Relaxed crystal structures

Nb2Mn (I4/mcm), relaxed in r2SCAN:
{"group": "I4/mcm", "cell": {"a": 6.198, "c": 5.107}, "sites": [["Nb", "8h", 0.1611, 0.6611, 0], ["Mn", "4a", 0, 0, 0.25]]}

Nb2Mn (I4/mmm), relaxed in r2SCAN:
{"group": "I4/mmm", "cell": {"a": 3.107, "c": 9.688}, "sites": [["Nb", "4e", 0, 0, 0.3445], ["Mn", "2a", 0, 0, 0]]}

Nb2Fe (I4/mmm), relaxed in r2SCAN:
{"group": "I4/mmm", "cell": {"a": 3.13, "c": 9.811}, "sites": [["Nb", "4e", 0, 0, 0.3438], ["Fe", "2a", 0, 0, 0]]}

Nb2Fe (P4/mmm), relaxed in r2SCAN:
{"group": "P4/mmm", "cell": {"a": 3.176, "c": 9.45}, "sites": [["Nb", "1a", 0, 0, 0], ["Fe", "2h", 0.5, 0.5, 0.1603], ["Nb", "2g", 0, 0, 0.3213], ["Nb", "1d", 0.5, 0.5, 0.5]]}

Nb2Fe (P-3m1), relaxed in r2SCAN:
{"group": "P-3m1", "cell": {"a": 4.464, "c": 5.485}, "sites": [["Nb", "1a", 0, 0, 0], ["Nb", "1b", 0, 0, 0.5], ["Nb", "2d", "1/3", "2/3", 0.8251], ["Fe", "2d", "1/3", "2/3", 0.3315]]}

Nb2Fe (Cmmm), relaxed in r2SCAN:
{"group": "Cmmm", "cell": {"a": 13.439, "b": 4.461, "c": 3.171}, "sites": [["Nb", "2a", 0, 0, 0], ["Nb", "2c", 0.5, 0, 0.5], ["Nb", "4h", 0.173, 0, 0.5], ["Fe", "4g", 0.3316, 0, 0]]}

Nb2Fe (Cmcm), relaxed in r2SCAN:
{"group": "Cmcm", "cell": {"a": 3.171, "b": 13.477, "c": 4.448}, "sites": [["Fe", "4c", 0, 0.0835, 0.25], ["Nb", "4c", 0, 0.4242, 0.25], ["Nb", "4c", 0, 0.744, 0.25]]}

Nb2Fe (Imma), relaxed in r2SCAN:
{"group": "Imma", "cell": {"a": 6.297, "b": 4.509, "c": 13.389}, "sites": [["Nb", "4e", 0, 0.25, 0.0854], ["Fe", "4e", 0, 0.25, 0.4167], ["Fe", "4e", 0, 0.25, 0.7498], ["Nb", "8i", 0.26, 0.25, 0.9135], ["Nb", "4c", 0.25, 0.25, 0.25]]}

Nb2Fe (Pmmm), relaxed in PBEsol:
{"group": "Pmmm", "cell": {"a": 9.365, "b": 6.205, "c": 3.122}, "sites": [["Nb", "2i", 0.1713, 0, 0], ["Fe", "1b", 0.5, 0, 0], ["Fe", "2k", 0.1713, 0.5, 0], ["Fe", "1f", 0.5, 0.5, 0], ["Nb", "2n", 0, 0.2635, 0.5], ["Nb", "4z", 0.3405, 0.2571, 0.5]]}

Nb2Fe (Pmmm), relaxed in r2SCAN:
{"group": "Pmmm", "cell": {"a": 9.523, "b": 6.296, "c": 3.173}, "sites": [["Nb", "2i", 0.1714, 0, 0], ["Fe", "1b", 0.5, 0, 0], ["Fe", "2k", 0.1694, 0.5, 0], ["Fe", "1f", 0.5, 0.5, 0], ["Nb", "2n", 0, 0.262, 0.5], ["Nb", "4z", 0.3402, 0.2567, 0.5]]}
